Relaxed crystal structures

Cr3VO8 (Immm), relaxed in r2SCAN:
{"group": "Immm", "cell": {"a": 6.275, "b": 6.322, "c": 5.771}, "sites": [["V", "2a", 0, 0, 0], ["Cr", "2c", 0.5, 0.5, 0], ["Cr", "4j", 0.5, 0, 0.2512], ["O", "4e", 0.304, 0, 0], ["O", "4f", 0.199, 0.5, 0], ["O", "8l", 0, 0.1957, 0.2405]]}
